Relaxed crystal structures

AlHTe (P63/mmc), relaxed in r2SCAN+rVV10:
{"group": "P6_3/mmc", "cell": {"a": 4.597, "c": 6.763}, "sites": [["Al", "2b", 0, 0, 0.25], ["H", "2a", 0, 0, 0], ["Te", "2c", "1/3", "2/3", 0.25]]}

AlHTe (Pnnm), relaxed in r2SCAN+rVV10:
{"group": "Pnnm", "cell": {"a": 5.259, "b": 12.546, "c": 4.139}, "sites": [["Al", "4g", 0.979, 0.3377, 0], ["H", "4g", 0.7731, 0.4297, 0], ["Te", "4g", 0.7923, 0.1413, 0]]}

AlHTe (P21), relaxed in r2SCAN+rVV10:
{"group": "P2_1", "cell": {"a": 4.973, "b": 4.038, "c": 6.841, "beta": 113.12}, "sites": [["Al", "2a", 0.221, 0, 0.9351], ["H", "2a", 0.4869, 0.3329, 0.0802], ["Te", "2a", 0.1312, -0.0302, 0.2912]]}

AlHTe (P212121), relaxed in r2SCAN+rVV10:
{"group": "P2_12_12_1", "cell": {"a": 8.77, "b": 4.073, "c": 6.787}, "sites": [["Al", "4a", 0.8522, 0.8148, 0.2473], ["H", "4a", 0.9874, 0.1471, 0.3323], ["Te", "4a", 0.6732, 0.2952, 0.1304]]}

AlHTe (P21/c), relaxed in r2SCAN+rVV10:
{"group": "P2_1/c", "cell": {"a": 5.079, "b": 6.078, "c": 8.175, "beta": 93.44}, "sites": [["Al", "4e", -0.0257, 0.2916, 0.071], ["H", "4e", 0.2191, 0.4491, 0.0241], ["Te", "4e", 0.2718, 0.9254, 0.1723]]}

AlHTe (P3m1), relaxed in r2SCAN+rVV10:
{"group": "P3m1", "cell": {"a": 4.269, "c": 11.819}, "sites": [["Al", "1a", 0, 0, 0], ["Al", "1b", "1/3", "2/3", 0.479], ["Al", "1c", "2/3", "1/3", 0.6641], ["H", "3d", 0.489, 0.511, 0.5858], ["Te", "1a", 0, 0, 0.3741], ["Te", "1a", 0, 0, 0.7818], ["Te", "1b", "1/3", "2/3", 0.0941]]}

Al2Te3 (P3m1), relaxed in r2SCAN+rVV10:
{"group": "P3m1", "cell": {"a": 4.091, "c": 10.273}, "sites": [["Te", "1c", "2/3", "1/3", 0], ["Al", "1b", "1/3", "2/3", 0.135], ["Te", "1a", 0, 0, 0.2959], ["Al", "1a", 0, 0, 0.5452], ["Te", "1b", "1/3", "2/3", 0.6638]]}

AlHTe (I212121), relaxed in r2SCAN+rVV10:
{"group": "I2_12_12_1", "cell": {"a": 4.484, "b": 7.286, "c": 8.904}, "sites": [["Al", "4c", 0, 0.25, 0.1281], ["H", "4b", 0.25, 0.3343, 0], ["Te", "4a", 0.314, 0, 0.25]]}

AlHTe (Immm), relaxed in r2SCAN+rVV10:
{"group": "Immm", "cell": {"a": 5.455, "b": 7.625, "c": 8.454}, "sites": [["Al", "4e", 0.2354, 0, 0], ["H", "4g", 0, 0.1515, 0], ["Te", "4j", 0.5, 0, 0.2478]]}

AlHTe (Pnma), relaxed in r2SCAN+rVV10:
{"group": "Pnma", "cell": {"a": 9.184, "b": 4.159, "c": 6.668}, "sites": [["Al", "4c", 0.1682, 0.25, 0.0223], ["H", "4c", 0.0087, 0.25, 0.1153], ["Te", "4c", 0.1668, 0.25, 0.6244]]}

AlHTe (P21/c), relaxed in r2SCAN+rVV10:
{"group": "P2_1/c", "cell": {"a": 6.809, "b": 4.018, "c": 9.929, "beta": 113.17}, "sites": [["Al", "4e", 0.9334, 0.8013, 0.111], ["H", "4e", 0.0807, 0.134, 0.2412], ["Te", "4e", 0.2909, 0.7157, 0.0667]]}

AlHTe (C2), relaxed in r2SCAN+rVV10:
{"group": "C2", "cell": {"a": 7.216, "b": 4.046, "c": 8.845, "beta": 102.97}, "sites": [["Al", "4c", 0.7521, 0, 0.8531], ["H", "4c", 0.6713, 0.3463, 0.9725], ["Te", "4c", 0.3904, 0.9765, 0.7088]]}

AlHTe (P21/c), relaxed in r2SCAN+rVV10:
{"group": "P2_1/c", "cell": {"a": 8.799, "b": 4.037, "c": 7.216, "beta": 103.4}, "sites": [["Al", "4e", 0.8543, 0.0611, 0.7545], ["H", "4e", 0.9705, 0.396, 0.6705], ["Te", "4e", 0.7103, -0.0385, 0.3954]]}

AlHTe (P21/c), relaxed in r2SCAN+rVV10:
{"group": "P2_1/c", "cell": {"a": 9.661, "b": 4.037, "c": 7.223, "beta": 118.6}, "sites": [["Al", "4e", 0.8532, 0.0612, 0.7021], ["H", "4e", 0.9698, 0.3965, 0.6596], ["Te", "4e", 0.708, 0.9615, 0.2908]]}

AlHTe (C2/m), relaxed in r2SCAN+rVV10:
{"group": "C2/m", "cell": {"a": 6.946, "b": 4.222, "c": 8.742, "beta": 101.96}, "sites": [["Al", "4i", 0.051, 0, 0.85], ["H", "4i", 0.1675, 0, 0.0325], ["Te", "4i", 0.3671, 0, 0.7072]]}

AlHTe (C2/m), relaxed in r2SCAN+rVV10:
{"group": "C2/m", "cell": {"a": 17.831, "b": 4.193, "c": 6.976, "beta": 99.61}, "sites": [["Al", "4i", 0.1516, 0, 0.5929], ["Al", "4i", 0.3093, 0, 0.9096], ["H", "4e", 0.25, 0.25, 0], ["H", "4i", 0.244, 0, 0.6756], ["Te", "4i", 0.1135, 0, 0.2177], ["Te", "4i", 0.409, 0, 0.2633]]}
